Relaxed structures: Fe(110) on ZrO2(101) (tetragonal zirconia structure)

The metal film is strained to fit the substrate, and the learned potential PET-MAD placed it. DFT then relaxed the substrate's upper half and the film's two nearest planes, with the rest of the film rigid.

The substrate's slab alone (36 O and 18 Zr atoms), relaxed in r2SCAN+rVV10:
54
Lattice="-6.3211 3.5935 0 -6.3211 -7.187 0 0 0 26.0287" pbc="T T F"
O -7.342 -5.202 5.5
O -7.342 -1.609 5.5
O -7.342 1.985 5.5
O -10.836 -3.549 5.751
O -4.515 -3.549 5.751
O -4.515 0.044 5.751
Zr -5.489 -5.314 6.36
Zr -5.489 -1.721 6.36
Zr -5.489 1.873 6.36
Zr -8.568 -3.667 6.455
Zr -8.568 -0.074 6.455
Zr -2.247 -0.074 6.455
O -9.403 -5.397 7.049
O -9.403 -1.803 7.049
O -3.082 -1.803 7.049
O -6.687 -3.484 7.276
O -6.687 0.109 7.276
O -0.366 0.109 7.276
O -5.256 -5.293 8.438
O -5.256 -1.699 8.438
O -5.256 1.894 8.438
O -8.82 -3.593 8.737
O -8.82 0 8.737
O -2.499 0 8.737
Zr -6.514 -3.594 9.327
Zr -9.674 -1.797 9.327
Zr -3.353 -1.797 9.327
Zr -6.514 0 9.327
Zr -0.193 0 9.327
Zr -3.353 1.797 9.327
O -7.405 -5.387 9.935
O -7.405 -1.793 9.935
O -7.405 1.8 9.935
O -10.94 -3.496 10.213
O -4.619 -3.496 10.213
O -4.619 0.098 10.213
O -9.519 -5.284 11.379
O -9.519 -1.69 11.379
O -3.198 -1.69 11.379
O -6.782 -3.594 11.605
O -6.782 -0.001 11.605
O -0.461 -0.001 11.605
Zr -7.636 -5.45 12.194
Zr -7.636 -1.856 12.194
Zr -7.636 1.737 12.194
Zr -10.716 -3.528 12.296
Zr -4.395 -3.528 12.296
Zr -4.395 0.065 12.296
O -5.363 -5.35 12.909
O -5.363 -1.756 12.909
O -5.363 1.837 12.909
O -8.853 -3.426 13.144
O -8.853 0.167 13.144
O -2.532 0.167 13.144

The strained film alone (48 Fe atoms), relaxed in r2SCAN+rVV10:
48
Lattice="-6.3211 3.5935 0 -6.3211 -7.187 0 0 0 26.0287" pbc="T T F"
Fe -5.972 -5.254 15.386
Fe -8.079 -4.056 15.386
Fe -10.186 -2.859 15.386
Fe -5.446 -2.859 15.386
Fe -7.553 -1.661 15.386
Fe -2.812 -1.661 15.386
Fe -9.66 -0.463 15.386
Fe -4.919 -0.463 15.386
Fe -7.026 0.735 15.386
Fe -2.285 0.735 15.386
Fe -4.392 1.933 15.386
Fe -6.499 3.13 15.386
Fe -7.295 -5.844 17.381
Fe -9.402 -4.646 17.381
Fe -4.661 -4.646 17.381
Fe -11.509 -3.448 17.381
Fe -6.768 -3.448 17.381
Fe -8.875 -2.251 17.381
Fe -4.134 -2.251 17.381
Fe -6.241 -1.053 17.381
Fe -1.5 -1.053 17.381
Fe -8.348 0.145 17.381
Fe -3.607 0.145 17.381
Fe -5.714 1.343 17.381
Fe -5.986 -5.228 19.41
Fe -8.093 -4.031 19.41
Fe -10.2 -2.833 19.41
Fe -5.459 -2.833 19.41
Fe -7.566 -1.635 19.41
Fe -2.825 -1.635 19.41
Fe -9.673 -0.437 19.41
Fe -4.932 -0.437 19.41
Fe -7.04 0.761 19.41
Fe -2.299 0.761 19.41
Fe -4.406 1.958 19.41
Fe -6.513 3.156 19.41
Fe -7.303 -5.827 21.428
Fe -9.41 -4.63 21.428
Fe -4.669 -4.63 21.428
Fe -11.517 -3.432 21.428
Fe -6.776 -3.432 21.428
Fe -8.883 -2.234 21.428
Fe -4.142 -2.234 21.428
Fe -6.249 -1.036 21.428
Fe -1.509 -1.036 21.428
Fe -8.356 0.162 21.428
Fe -3.616 0.162 21.428
Fe -5.723 1.36 21.428
